Relaxed point defects in HgCd3Te4 (P-43m)

Each is one defect in a periodic cell, named by the atoms that it adds and removes. Nearby atoms may have rearranged, and its site needn't be the most stable one. Unless it was free, the lattice is the bulk crystal's, which may come from another functional.

One Te vacancy (Cd18Hg6Te23, charge -2), relaxed in r2SCAN+rVV10:
47
Lattice="6.5193 -6.5193 6.5193 6.5193 -6.5193 -6.5193 6.5193 13.0386 0" pbc="T T T"
Hg 6.749 -5.214 -5.265
Te 11.531 5.032 -5.033
Cd 9.761 -5.988 -3.975
Cd 9.785 6.443 -3.366
Cd 6.202 -3.27 -3.323
Cd 9.817 -0.068 -3.338
Cd 12.973 3.373 -3.296
Te 8.27 -7.916 -1.969
Te 8.159 -1.827 -1.81
Te 11.428 -5.017 -1.734
Te 4.882 1.578 -1.656
Te 11.396 1.623 -1.672
Te 8.149 4.843 -1.656
Te 14.729 -1.641 -1.649
Te 11.262 8.117 -1.579
Te 11.502 -11.5 -1.501
Cd 9.733 -9.704 -0.276
Hg 13.135 -6.671 -0.153
Hg 6.597 -6.597 -0.132
Cd 9.824 -3.394 -0.073
Hg 6.508 -0.182 -0.134
Hg 13.08 0.02 -0.007
Cd 9.756 3.196 0.041
Hg 6.506 6.511 0.008
Cd 9.647 9.89 -0.048
Cd 16.39 -3.232 0.053
Cd 3.232 2.51 0.587
Te 11.252 -8.071 1.532
Te 8.107 -4.892 1.607
Te 14.683 -4.934 1.569
Te 4.906 -1.692 1.648
Te 11.388 -1.675 1.585
Te 8.137 1.483 1.638
Te 14.696 1.728 1.584
Te 4.879 4.77 1.562
Te 11.433 4.882 1.6
Te 8.13 8.163 1.662
Cd 13.035 -3.322 3.222
Cd 9.641 -6.573 3.328
Cd 6.548 3.242 3.266
Cd 13.134 3.357 3.338
Cd 9.866 6.596 3.272
Cd 6.496 -3.3 3.364
Cd 9.727 -0.168 3.363
Te 11.404 1.614 4.834
Te 7.945 -7.926 5.092
Te 8.341 -1.983 5.1

One interstitial Te atom (Cd18Hg6Te25, charge -2), loosely relaxed in r2SCAN+rVV10:
49
Lattice="6.5193 -6.5193 6.5193 6.5193 -6.5193 -6.5193 6.5193 13.0386 0" pbc="T T T"
Te 8.168 -4.991 -4.86
Te 11.409 -1.583 -4.839
Te 11.323 4.903 -4.805
Cd 9.887 -6.682 -3.285
Cd 6.615 -3.276 -3.289
Cd 9.716 0.037 -3.278
Cd 9.861 6.75 -3.257
Cd 12.955 -3.252 -3.202
Cd 13.015 3.357 -3.215
Te 5.17 2.357 -2.032
Te 14.691 -1.661 -1.66
Te 11.311 1.736 -1.687
Te 8.224 5.146 -1.653
Te 8.129 -8.12 -1.552
Te 11.322 -4.881 -1.592
Te 4.98 -4.801 -1.563
Te 8.165 -1.617 -1.626
Te 17.836 1.36 -1.31
Te 3.847 -0.515 -0.561
Hg 13.12 0.161 -0.222
Hg 6.422 0.108 -0.118
Cd 9.557 3.242 -0.076
Hg 13.026 -6.504 -0.037
Cd 16.302 -3.275 0.034
Cd 3.46 3.078 0.048
Cd 16.27 3.273 0.046
Hg 6.495 6.62 0.041
Hg 6.706 12.662 -0.033
Hg 6.542 -6.49 0.108
Cd 9.666 -3.304 0.079
Cd 3.403 -3.173 0.128
Te 11.301 -1.373 1.336
Te 11.16 4.943 1.498
Te 11.453 -8.178 1.634
Te 14.602 -4.801 1.647
Te 8.01 1.616 1.631
Te 14.554 1.685 1.648
Te 8.117 8.264 1.659
Te 8.18 -4.961 1.821
Te 5.128 -2.068 2.268
Cd 13.229 -2.62 2.889
Cd 12.508 3.102 3.074
Cd 9.575 -0.158 3.194
Cd 10.093 -6.382 3.316
Cd 9.736 6.615 3.268
Cd 6.67 -3.618 3.856
Te 14.293 4.423 4.628
Te 11.166 1.462 4.876
Te 8.256 -1.698 5.119

One interstitial Te atom (Cd18Hg6Te25, charge -1, atomic moments summing to 0.6 μB), loosely relaxed in r2SCAN+rVV10:
49
Lattice="6.5193 -6.5193 6.5193 6.5193 -6.5193 -6.5193 6.5193 13.0386 0" pbc="T T T"
Hg 12.955 6.421 -6.439
Te 8.111 -4.914 -4.85
Te 11.336 4.823 -4.799
Cd 6.536 -3.23 -3.26
Cd 9.817 -0.002 -3.297
Cd 9.773 6.603 -3.289
Cd 9.736 -6.52 -3.195
Cd 13.07 -3.229 -3.241
Cd 13.114 3.302 -3.244
Te 4.661 2.219 -2.139
Te 4.86 -4.827 -1.652
Te 11.388 -4.84 -1.662
Te 8.246 -1.646 -1.668
Te 11.375 1.709 -1.707
Te 14.69 -1.598 -1.631
Te 8.154 5.016 -1.636
Te 11.465 -11.444 -1.523
Te 14.539 4.971 -1.506
Te 4.236 -0.485 -0.257
Cd 9.773 -9.726 -0.06
Hg 12.987 0.076 -0.111
Cd 9.755 3.326 -0.092
Cd 9.701 9.825 -0.096
Hg 12.912 -6.483 0.007
Cd 9.773 -3.281 0.044
Cd 16.309 -3.26 -0.032
Hg 6.456 6.554 0.044
Hg 6.806 0.097 0.06
Cd 3.265 3.198 0.052
Hg 12.911 6.618 0.084
Te 11.433 -1.548 1.52
Te 8.204 -4.987 1.644
Te 14.699 -4.911 1.582
Te 14.663 1.646 1.551
Te 4.9 4.848 1.635
Te 11.268 4.931 1.625
Te 8.101 8.14 1.61
Te 11.373 -8.152 1.663
Te 8.279 1.704 1.698
Te 4.44 -2.328 2.412
Cd 13.258 -3.065 3.083
Cd 12.854 3.148 3.077
Cd 9.781 -0.123 3.284
Cd 9.773 6.626 3.308
Cd 9.789 -6.651 3.441
Cd 6.792 -3.362 3.396
Te 14.337 4.749 4.774
Te 11.35 1.587 4.858
Te 8.138 -1.569 5.027

One interstitial Hg atom (Cd18Hg7Te24, charge +2), relaxed in r2SCAN+rVV10:
49
Lattice="6.5193 -6.5193 6.5193 6.5193 -6.5193 -6.5193 6.5193 13.0386 0" pbc="T T T"
Te 8.089 -4.942 -4.952
Te 11.39 4.879 -4.828
Cd 9.768 -6.605 -3.259
Cd 6.422 -3.267 -3.256
Hg 9.78 -3.261 -3.258
Cd 9.782 0.088 -3.259
Cd 9.755 6.541 -3.254
Cd 13.039 3.258 -3.24
Te 4.882 1.633 -1.679
Te 11.383 -11.361 -1.642
Te 11.473 -4.948 -1.583
Te 1.67 -1.661 -1.639
Te 8.081 -1.57 -1.582
Te 14.692 -1.614 -1.62
Te 11.42 1.635 -1.621
Te 8.179 4.84 -1.647
Te 14.656 4.882 -1.62
Te 11.388 8.135 -1.618
Hg 6.733 6.722 -0.213
Cd 3.264 3.261 -0.081
Cd 16.309 -3.225 0.011
Hg 13.068 0.019 -0.012
Cd 16.252 3.244 0.003
Cd 9.827 3.273 0.004
Hg 13.007 6.493 -0.009
Cd 9.773 9.747 0.012
Cd 9.778 -3.257 0.079
Hg 13.222 -6.719 0.193
Hg 6.337 0.19 0.192
Te 11.346 -8.159 1.637
Te 8.131 -4.906 1.61
Te 14.669 -4.84 1.632
Te 4.885 -1.676 1.642
Te 11.423 -1.607 1.613
Te 8.207 1.642 1.636
Te 14.66 1.633 1.646
Te 4.953 4.945 1.573
Te 11.414 4.887 1.652
Te 8.166 8.16 1.683
Cd 9.739 -6.502 3.249
Cd 6.54 -3.293 3.246
Cd 13.016 -3.225 3.243
Cd 9.815 -0.008 3.252
Cd 6.619 3.267 3.266
Cd 13.04 3.26 3.256
Cd 9.8 6.507 3.264
Te 8.157 -1.634 4.838
Te 11.373 1.664 4.883
Hg 12.821 6.304 6.306

One interstitial Hg atom (Cd18Hg7Te24, charge +1, atomic moments summing to 0.6 μB), relaxed in r2SCAN+rVV10:
49
Lattice="6.5193 -6.5193 6.5193 6.5193 -6.5193 -6.5193 6.5193 13.0386 0" pbc="T T T"
Te 8.04 -4.996 -5.001
Te 11.384 4.859 -4.868
Te 8.164 1.641 -4.849
Hg 9.778 -3.257 -3.263
Cd 13.039 3.259 -3.256
Cd 9.789 6.536 -3.271
Cd 9.753 -6.541 -3.24
Cd 6.493 -3.278 -3.247
Cd 13.065 -3.242 -3.246
Cd 9.8 0.026 -3.238
Te 1.669 -1.668 -1.664
Te 4.867 1.653 -1.66
Te 17.892 1.66 -1.662
Te 8.192 4.857 -1.67
Te 14.679 -1.627 -1.622
Te 11.423 1.635 -1.619
Te 14.656 4.882 -1.619
Te 11.404 8.145 -1.619
Te 11.512 -4.992 -1.523
Te 8.044 -1.528 -1.522
Hg 6.674 6.671 -0.18
Cd 3.278 -3.257 0.009
Cd 9.78 -3.26 0.031
Cd 16.283 -3.263 0.009
Hg 13.064 0.011 -0.004
Cd 3.263 3.26 -0.018
Cd 9.803 3.267 -0.002
Cd 16.277 3.252 0.001
Hg 13.012 6.497 -0.002
Hg 13.175 -6.678 0.153
Hg 6.381 0.15 0.153
Te 4.998 5.001 1.523
Te 8.138 -4.896 1.612
Te 11.413 -1.619 1.617
Te 14.673 1.633 1.639
Te 11.398 4.89 1.643
Te 8.17 8.182 1.646
Te 11.374 -8.181 1.664
Te 4.869 -1.642 1.675
Te 8.18 1.667 1.659
Cd 9.758 -6.5 3.246
Cd 13.021 -3.239 3.248
Cd 9.794 -0.009 3.248
Cd 13.039 3.261 3.239
Cd 9.768 6.514 3.25
Cd 6.536 -3.279 3.252
Te 8.175 -1.651 4.861
Te 11.374 1.669 4.857
Hg 12.886 6.355 6.342

Hg in place of one Te atom (Cd18Hg7Te23, charge +2), relaxed in r2SCAN+rVV10:
48
Lattice="6.5193 -6.5193 6.5193 6.5193 -6.5193 -6.5193 6.5193 13.0386 0" pbc="T T T"
Hg 8.136 -4.889 -4.884
Te 11.389 -1.642 -4.827
Te 8.116 1.665 -4.834
Te 11.389 4.878 -4.823
Cd 9.768 0.047 -3.269
Cd 13.029 3.182 -3.266
Cd 9.678 6.511 -3.272
Cd 6.451 3.237 -3.188
Cd 10.025 -6.791 -3.011
Cd 6.234 -3.025 -3.005
Te 11.36 -11.323 -1.625
Te 11.389 -4.827 -1.643
Te 1.695 -1.678 -1.629
Te 8.215 -1.667 -1.645
Te 14.677 -1.65 -1.614
Te 4.862 1.526 -1.582
Te 11.385 1.626 -1.61
Te 8.144 4.84 -1.61
Te 14.594 4.877 -1.629
Te 11.368 8.073 -1.62
Cd 3.441 3.434 -0.172
Hg 13.056 -6.409 0.012
Cd 16.277 -3.263 0.043
Hg 12.985 -0.074 -0.029
Hg 6.675 0.026 0.016
Cd 9.812 3.283 0.029
Hg 6.505 6.481 -0.03
Cd 9.786 -3.265 0.073
Cd 16.181 3.241 0.054
Hg 13.005 6.496 0.078
Cd 9.763 9.693 0.057
Te 11.395 -8.146 1.557
Te 8.142 -4.899 1.638
Te 4.906 -1.626 1.559
Te 14.587 1.594 1.633
Te 8.123 8.095 1.642
Te 11.383 -1.643 1.692
Te 8.212 1.628 1.676
Te 11.403 4.88 1.705
Cd 9.766 -6.536 3.214
Cd 6.508 -3.265 3.211
Cd 6.569 3.256 3.244
Cd 9.769 -0.035 3.336
Cd 13.022 3.214 3.303
Cd 9.761 6.526 3.291
Te 8.065 -1.657 4.928
Te 11.374 1.624 4.942
Hg 12.706 6.197 6.173

Hg in place of one Te atom (Cd18Hg7Te23, charge -2), relaxed in r2SCAN+rVV10:
48
Lattice="6.5193 -6.5193 6.5193 6.5193 -6.5193 -6.5193 6.5193 13.0386 0" pbc="T T T"
Hg 7.379 -6.797 -5.023
Hg 7.741 -3.912 -5
Te 11.315 4.778 -4.879
Cd 9.971 -5.766 -4.441
Cd 9.69 -0.078 -3.312
Cd 9.733 6.452 -3.295
Cd 5.932 -3.095 -3.188
Cd 13.011 -3.29 -3.144
Cd 12.901 3.238 -3.115
Te 8.24 -8.12 -1.824
Te 11.278 -5.078 -1.827
Te 8.082 -1.786 -1.734
Te 5.008 1.494 -1.745
Te 14.72 -1.632 -1.637
Te 11.291 1.512 -1.569
Te 8.113 4.827 -1.619
Te 11.285 8.046 -1.534
Te 18.101 1.455 -1.333
Cd 16.214 3.177 -0.187
Hg 12.96 -6.695 -0.115
Cd 9.758 -3.431 -0.117
Hg 13.164 6.322 -0.06
Cd 16.296 -3.357 -0.036
Cd 3.188 -3.165 -0.047
Hg 6.601 -0.152 0.014
Hg 13.033 -0.08 0.038
Hg 6.641 6.629 0.026
Cd 9.743 3.222 0.072
Cd 3.659 2.982 0.221
Te 11.037 -8.002 1.55
Te 14.601 -4.989 1.524
Te 8.003 -4.828 1.615
Te 11.325 -1.749 1.585
Te 14.628 1.625 1.632
Te 4.915 -1.69 1.673
Te 8.123 1.571 1.712
Te 11.366 4.903 1.659
Te 5.036 4.974 1.673
Te 8.175 8.246 1.74
Cd 13.062 -3.303 3.181
Cd 9.515 -6.461 3.344
Cd 9.732 -0.144 3.314
Cd 13.076 3.32 3.293
Cd 9.896 6.67 3.369
Cd 6.407 -3.332 3.454
Te 11.423 1.569 4.828
Te 8.283 -1.86 5.036
Te 14.469 5.005 5.04

Hg in place of one Te atom (Cd18Hg7Te23, charge -4), relaxed in r2SCAN+rVV10:
48
Lattice="6.5193 -6.5193 6.5193 6.5193 -6.5193 -6.5193 6.5193 13.0386 0" pbc="T T T"
Hg 7.39 -5.684 -5.689
Te 11.55 5.021 -5.03
Te 8.294 1.647 -4.876
Hg 9.114 -3.993 -3.974
Cd 9.21 -6.777 -3.743
Cd 6.371 -3.748 -3.709
Cd 9.753 -0.203 -3.263
Cd 12.888 3.287 -3.278
Cd 9.806 6.338 -3.295
Cd 12.886 -3.219 -3.22
Te 11.322 -5.048 -1.735
Te 7.928 -1.714 -1.719
Te 14.682 -1.645 -1.669
Te 4.906 1.591 -1.721
Te 11.337 1.553 -1.638
Te 8.057 4.891 -1.632
Te 11.296 8.088 -1.62
Te 14.59 4.76 -1.549
Cd 2.69 2.74 -0.269
Cd 9.717 -3.297 -0.189
Cd 9.868 -9.868 -0.094
Cd 3.233 -3.138 -0.13
Hg 6.514 -6.491 0.018
Hg 13.039 -6.385 0.005
Cd 16.428 -3.207 0.004
Hg 6.626 0.041 0.008
Hg 13.081 -0.007 0.01
Cd 9.752 3.29 -0.048
Hg 6.503 6.543 0.258
Te 4.759 4.739 1.454
Te 11.376 -8.158 1.578
Te 8.174 -4.869 1.64
Te 4.912 -1.651 1.588
Te 11.362 -1.678 1.552
Te 14.721 1.599 1.652
Te 8.155 1.757 1.695
Te 11.377 4.865 1.657
Te 8.214 8.283 1.686
Cd 13.036 -3.31 3.193
Cd 9.786 0.008 3.217
Cd 9.741 -6.643 3.263
Cd 6.411 -3.307 3.273
Cd 13.124 3.283 3.281
Cd 9.836 6.629 3.311
Te 8.094 -1.567 4.784
Te 11.459 1.603 4.858
Te 5.052 -5.053 5.014
Te 14.51 5.012 4.962

Hg in place of one Te atom (Cd18Hg7Te23, charge -1, atomic moments summing to 0.5 μB), relaxed in r2SCAN+rVV10:
48
Lattice="6.5193 -6.5193 6.5193 6.5193 -6.5193 -6.5193 6.5193 13.0386 0" pbc="T T T"
Hg 7.595 -6.95 -5.318
Te 11.383 4.883 -4.985
Hg 8.284 -4.193 -4.766
Cd 9.634 -6.75 -3.41
Cd 9.669 -0.018 -3.299
Cd 12.852 3.241 -3.251
Cd 9.751 6.425 -3.324
Cd 6.253 -3.202 -3.231
Cd 12.931 -3.244 -3.239
Te 11.2 -4.966 -1.798
Te 14.645 -1.639 -1.665
Te 4.893 1.572 -1.679
Te 8.093 4.865 -1.651
Te 8.041 -1.627 -1.648
Te 11.305 1.564 -1.606
Te 14.603 4.754 -1.582
Te 11.331 8.051 -1.622
Te 18.156 1.386 -1.356
Hg 12.925 -6.548 -0.092
Cd 9.682 -3.299 -0.078
Cd 16.348 3.089 -0.108
Cd 3.43 3.384 -0.137
Cd 9.727 9.794 -0.105
Cd 16.277 -3.291 -0.043
Hg 13.039 -0.027 0.01
Cd 9.746 3.283 -0.001
Hg 13.049 6.483 0.025
Hg 6.64 6.627 0.041
Hg 6.538 0.035 0.07
Te 14.585 -4.915 1.548
Te 11.241 -8.115 1.564
Te 8.101 -4.869 1.645
Te 4.944 -1.747 1.593
Te 11.335 -1.686 1.576
Te 14.641 1.622 1.641
Te 4.928 4.997 1.617
Te 8.129 1.693 1.685
Te 11.344 4.903 1.659
Te 8.197 8.238 1.731
Cd 12.996 -3.282 3.211
Cd 9.753 -0.028 3.231
Cd 9.655 -6.557 3.29
Cd 13.014 3.272 3.262
Cd 6.375 -3.413 3.374
Cd 9.871 6.63 3.39
Te 8.097 -1.652 4.833
Te 11.402 1.588 4.867
Te 14.533 4.935 4.939

Hg in place of one Te atom (Cd18Hg7Te23, charge -3, atomic moments summing to 0.5 μB), relaxed in r2SCAN+rVV10:
48
Lattice="6.5193 -6.5193 6.5193 6.5193 -6.5193 -6.5193 6.5193 13.0386 0" pbc="T T T"
Hg 7.264 -5.661 -5.603
Te 11.531 5.002 -5.036
Te 8.226 1.646 -4.88
Cd 9.438 -6.685 -3.896
Hg 9.064 -3.906 -3.902
Cd 6.311 -3.61 -3.714
Cd 9.74 -0.149 -3.262
Cd 12.904 3.289 -3.301
Cd 9.797 6.36 -3.324
Cd 12.893 -3.207 -3.198
Te 11.316 -5.051 -1.745
Te 7.948 -1.695 -1.705
Te 4.929 1.49 -1.714
Te 14.648 4.884 -1.73
Te 11.309 8.103 -1.668
Te 14.673 -1.637 -1.642
Te 11.347 1.577 -1.645
Te 8.076 4.87 -1.644
Cd 9.724 -3.3 -0.165
Cd 2.958 2.77 -0.15
Cd 16.32 3.212 -0.19
Hg 6.534 -6.503 -0.053
Cd 9.701 9.835 -0.143
Hg 13.016 -6.43 -0.001
Cd 16.386 -3.22 0.021
Hg 13.063 0.017 0.02
Cd 9.746 3.264 -0.019
Hg 6.691 0.021 0.078
Hg 6.521 6.561 0.14
Te 11.28 -8.131 1.538
Te 4.966 -1.758 1.538
Te 4.804 4.802 1.486
Te 8.158 -4.888 1.623
Te 11.346 -1.672 1.566
Te 14.718 1.637 1.625
Te 11.41 4.872 1.614
Te 8.203 8.21 1.695
Te 8.172 1.736 1.763
Cd 12.989 -3.301 3.217
Cd 9.66 -6.664 3.286
Cd 6.424 -3.368 3.308
Cd 9.757 -0.062 3.292
Cd 13.116 3.289 3.277
Cd 9.862 6.573 3.311
Te 8.103 -1.691 4.892
Te 11.428 1.613 4.853
Te 14.464 5.006 5.014
Te 11.553 7.974 5.044

Cd in place of one Te atom (Cd19Hg6Te23, charge +2), relaxed in r2SCAN+rVV10:
48
Lattice="6.5193 -6.5193 6.5193 6.5193 -6.5193 -6.5193 6.5193 13.0386 0" pbc="T T T"
Te 8.151 1.652 -4.862
Te 11.424 -1.618 -4.826
Te 11.369 4.862 -4.827
Cd 7.519 -5.519 -4.368
Cd 9.77 0.03 -3.261
Cd 13.026 3.178 -3.263
Cd 9.68 6.529 -3.269
Cd 6.498 3.248 -3.247
Cd 9.98 -6.723 -3.052
Cd 6.332 -3.089 -3.08
Te 11.38 -11.329 -1.628
Te 11.407 -4.845 -1.628
Te 1.686 -1.65 -1.637
Te 8.197 -1.65 -1.639
Te 14.672 -1.633 -1.627
Te 4.903 1.553 -1.62
Te 11.387 1.623 -1.615
Te 8.133 4.863 -1.623
Te 14.607 4.861 -1.62
Te 11.36 8.102 -1.615
Cd 3.551 3.542 -0.275
Hg 13.056 -6.45 0.034
Cd 16.267 -3.279 -0.022
Cd 9.801 -3.246 0.037
Hg 6.639 0.026 0.03
Hg 13.005 -0.044 -0.014
Cd 9.808 3.297 -0.006
Hg 6.539 6.52 -0.013
Cd 16.233 3.24 0.055
Hg 13.017 6.515 0.062
Cd 9.759 9.752 0.056
Te 11.395 -8.146 1.589
Te 8.157 -4.882 1.614
Te 4.912 -1.619 1.586
Te 14.604 1.625 1.632
Te 8.207 1.653 1.643
Te 11.396 -1.634 1.673
Te 11.405 4.89 1.676
Te 8.156 8.123 1.652
Cd 9.766 -6.5 3.223
Cd 6.537 -3.271 3.219
Cd 6.566 3.243 3.249
Cd 9.78 0.004 3.286
Cd 13.017 3.249 3.286
Cd 9.782 6.515 3.286
Te 8.087 -1.625 4.894
Te 11.403 1.627 4.919
Hg 12.756 6.248 6.228

Cd in place of one Te atom (Cd19Hg6Te23, charge +4), relaxed in r2SCAN+rVV10:
48
Lattice="6.5193 -6.5193 6.5193 6.5193 -6.5193 -6.5193 6.5193 13.0386 0" pbc="T T T"
Te 11.453 -1.599 -4.851
Te 11.367 4.861 -4.898
Te 8.19 1.706 -4.834
Cd 9.825 0.059 -3.316
Cd 13.113 3.046 -3.319
Cd 9.534 6.61 -3.312
Cd 10.291 -6.884 -2.9
Cd 6.111 -2.759 -2.916
Cd 12.723 6.226 -2.867
Te 11.497 -4.782 -1.652
Te 8.248 -1.593 -1.68
Te 14.705 -1.573 -1.678
Te 4.946 1.593 -1.66
Te 11.413 1.649 -1.654
Te 8.157 4.872 -1.663
Te 14.738 4.817 -1.591
Te 11.306 8.22 -1.574
Cd 3.646 3.633 -0.371
Cd 16.137 -3.412 -0.204
Cd 9.847 -3.202 -0.056
Hg 12.957 -0.09 -0.095
Hg 6.74 0.141 -0.053
Cd 9.791 3.27 -0.074
Hg 6.49 6.466 -0.085
Hg 13.194 -6.354 -0.03
Cd 3.088 -3.057 0.233
Cd 16.458 3.082 0.213
Hg 6.55 -6.495 0.331
Te 11.421 -8.009 1.5
Te 5.033 -1.575 1.512
Te 14.544 1.636 1.521
Te 8.176 8.06 1.546
Te 8.247 -4.783 1.593
Te 11.399 -1.615 1.627
Te 8.256 1.692 1.636
Te 11.368 4.856 1.634
Cd 9.803 -6.432 3.194
Cd 6.597 -3.217 3.187
Cd 13.011 -3.216 3.232
Cd 9.819 0.025 3.245
Cd 6.618 3.294 3.193
Cd 13.045 3.264 3.224
Cd 9.811 6.553 3.234
Te 8.245 -8.159 4.783
Te 4.901 -4.781 4.801
Te 8.135 -1.578 4.853
Te 11.457 1.651 4.859
Hg 12.681 6.148 6.029

Cd in place of one Te atom (Cd19Hg6Te23, charge -2), relaxed in r2SCAN+rVV10:
48
Lattice="6.5193 -6.5193 6.5193 6.5193 -6.5193 -6.5193 6.5193 13.0386 0" pbc="T T T"
Cd 7.176 -4.298 -5.694
Hg 7.469 -6.978 -4.832
Te 11.323 4.738 -4.843
Cd 9.885 -5.627 -4.433
Cd 6.258 -3.24 -3.364
Cd 9.728 -0.037 -3.296
Cd 13.025 -3.28 -3.161
Cd 9.784 6.442 -3.245
Cd 12.94 3.197 -3.091
Te 8.246 -8.148 -1.753
Te 11.263 -5.036 -1.833
Te 8.111 -1.775 -1.752
Te 4.931 1.614 -1.672
Te 14.728 -1.64 -1.615
Te 8.127 4.84 -1.593
Te 11.367 8.108 -1.585
Te 11.312 1.519 -1.525
Te 7.969 11.529 -1.453
Te 11.601 -11.501 -1.38
Hg 12.903 -6.646 -0.11
Cd 9.759 -3.407 -0.093
Cd 3.248 -3.155 -0.058
Hg 6.511 -0.152 -0.07
Cd 16.255 3.219 -0.085
Hg 13.128 6.365 -0.077
Cd 16.299 -3.379 -0.016
Hg 13.053 -0.081 0.068
Cd 9.736 3.229 0.102
Hg 6.642 6.612 0.08
Cd 3.386 3.047 0.308
Te 14.59 -4.986 1.549
Te 11.119 -8.009 1.641
Te 8.036 -4.855 1.628
Te 11.337 -1.741 1.607
Te 4.876 -1.614 1.693
Te 8.093 1.556 1.678
Te 14.673 1.603 1.664
Te 11.405 4.881 1.677
Te 4.993 4.951 1.668
Te 8.231 8.236 1.748
Cd 13.063 -3.302 3.218
Cd 9.753 -0.08 3.29
Cd 13.122 3.309 3.317
Cd 9.567 -6.457 3.391
Cd 6.443 -3.268 3.358
Cd 9.913 6.605 3.369
Te 11.449 1.575 4.852
Te 8.254 -1.778 5.015

Cd in place of one Te atom (Cd19Hg6Te23, charge -4), relaxed in r2SCAN+rVV10:
48
Lattice="6.5193 -6.5193 6.5193 6.5193 -6.5193 -6.5193 6.5193 13.0386 0" pbc="T T T"
Cd 7.127 -6.07 -4.879
Te 8.221 1.622 -4.917
Te 11.465 4.959 -4.932
Cd 9.161 -3.934 -4.319
Cd 9.584 -6.657 -3.655
Cd 6.452 -3.557 -3.666
Cd 12.917 -3.219 -3.252
Cd 9.779 -0.123 -3.273
Cd 6.504 3.147 -3.285
Cd 12.968 3.294 -3.214
Cd 9.788 6.429 -3.219
Te 11.316 -5.004 -1.72
Te 8.009 -1.716 -1.723
Te 14.683 -1.633 -1.678
Te 11.352 1.588 -1.609
Te 4.815 1.743 -1.588
Te 14.685 4.833 -1.574
Te 8.051 4.89 -1.642
Te 11.335 8.175 -1.611
Hg 1.803 1.924 -0.461
Cd 9.858 -9.858 -0.058
Hg 13.057 -6.517 -0.105
Cd 9.724 -3.292 -0.103
Hg 6.516 0.044 -0.138
Hg 6.525 -6.483 -0.014
Cd 16.374 -3.253 -0.029
Cd 3.199 -3.155 -0.048
Hg 13.054 -0.039 0.014
Cd 9.731 3.312 -0.026
Hg 6.373 6.477 0.209
Te 4.656 4.661 1.514
Te 11.337 -8.107 1.606
Te 5.025 -1.726 1.588
Te 11.369 -1.679 1.599
Te 14.701 1.595 1.644
Te 8.101 1.705 1.62
Te 11.383 4.897 1.638
Te 8.176 -4.892 1.675
Te 8.144 8.231 1.671
Cd 9.711 0.026 3.206
Cd 13.13 3.312 3.264
Cd 9.829 6.662 3.294
Cd 9.79 -6.577 3.374
Cd 6.518 -3.278 3.383
Te 11.43 1.634 4.806
Te 8.266 -1.633 4.898
Te 14.513 4.993 4.99
Te 11.543 7.992 5.032

Cd in place of one Te atom (Cd19Hg6Te23, charge +3, atomic moments summing to 0.5 μB), relaxed in r2SCAN+rVV10:
48
Lattice="6.5193 -6.5193 6.5193 6.5193 -6.5193 -6.5193 6.5193 13.0386 0" pbc="T T T"
Te 8.186 1.684 -4.868
Te 11.452 -1.602 -4.833
Te 11.417 4.919 -4.831
Cd 6.846 -6.133 -3.539
Cd 9.777 0.033 -3.292
Cd 13.038 3.119 -3.285
Cd 9.613 6.547 -3.282
Cd 10.132 -6.814 -2.958
Cd 6.245 -3.003 -3.017
Te 11.377 -11.3 -1.686
Te 1.713 -1.648 -1.689
Te 8.212 -1.647 -1.661
Te 4.934 1.578 -1.658
Te 11.446 -4.814 -1.63
Te 14.686 -1.615 -1.642
Te 11.383 1.624 -1.635
Te 8.137 4.86 -1.641
Te 14.601 4.873 -1.62
Te 11.331 8.099 -1.576
Cd 3.651 3.634 -0.365
Cd 16.263 -3.286 -0.067
Hg 12.987 -0.057 -0.058
Hg 13.126 -6.415 -0.004
Cd 9.818 -3.225 0.014
Hg 6.674 0.069 -0.028
Cd 9.802 3.288 -0.034
Hg 6.52 6.503 -0.047
Cd 3.191 -3.191 0.125
Cd 16.309 3.209 0.102
Hg 13.015 6.516 0.189
Te 11.43 -8.098 1.555
Te 8.193 -4.856 1.604
Te 4.97 -1.596 1.56
Te 11.401 -1.611 1.65
Te 14.59 1.628 1.579
Te 8.22 1.668 1.622
Te 8.156 8.106 1.605
Te 11.38 4.862 1.677
Cd 9.798 -6.476 3.203
Cd 6.576 -3.248 3.2
Cd 13.026 -3.249 3.231
Cd 6.594 3.255 3.223
Cd 9.797 0.036 3.258
Cd 13.04 3.243 3.26
Cd 9.773 6.529 3.261
Te 8.121 -1.593 4.861
Te 11.426 1.647 4.898
Hg 12.712 6.211 6.077

Cd in place of one Te atom (Cd19Hg6Te23, charge -1, atomic moments summing to 0.5 μB), relaxed in r2SCAN+rVV10:
48
Lattice="6.5193 -6.5193 6.5193 6.5193 -6.5193 -6.5193 6.5193 13.0386 0" pbc="T T T"
Cd 6.909 -4.324 -5.799
Hg 8.096 -6.82 -5.247
Te 11.53 5.013 -5.053
Cd 6.354 -3.251 -3.327
Cd 9.768 -0.039 -3.277
Cd 12.9 3.298 -3.327
Cd 9.832 6.376 -3.325
Cd 9.905 -6.782 -3.17
Te 11.346 -4.903 -1.697
Te 8.097 -1.708 -1.712
Te 14.672 -1.677 -1.616
Te 11.376 1.609 -1.631
Te 4.815 1.666 -1.576
Te 14.594 4.805 -1.575
Te 8.126 4.875 -1.642
Te 11.359 8.094 -1.639
Te 11.529 -11.49 -1.453
Hg 6.506 -0.012 -0.072
Cd 9.703 9.769 -0.095
Hg 13.035 -6.551 -0.029
Hg 6.506 -6.5 0.035
Cd 9.722 -3.294 -0.023
Hg 13.064 0.005 0.007
Cd 16.29 3.209 -0.01
Cd 9.765 3.272 -0.002
Cd 16.349 -3.241 0.086
Hg 6.53 6.517 0.058
Cd 3.013 3.051 0.203
Te 11.237 -8.006 1.625
Te 14.644 -4.9 1.638
Te 4.985 -1.771 1.569
Te 11.382 -1.666 1.6
Te 8.126 1.631 1.605
Te 4.807 4.822 1.581
Te 8.131 -4.879 1.672
Te 14.679 1.604 1.683
Te 11.392 4.874 1.673
Te 8.17 8.168 1.7
Cd 9.781 0.011 3.219
Cd 6.493 3.28 3.223
Cd 12.994 -3.292 3.277
Cd 13.043 3.244 3.307
Cd 9.812 6.528 3.342
Cd 9.657 -6.515 3.399
Cd 6.499 -3.307 3.356
Te 8.189 -1.614 4.868
Te 11.385 1.607 4.91
Te 14.508 4.955 4.989
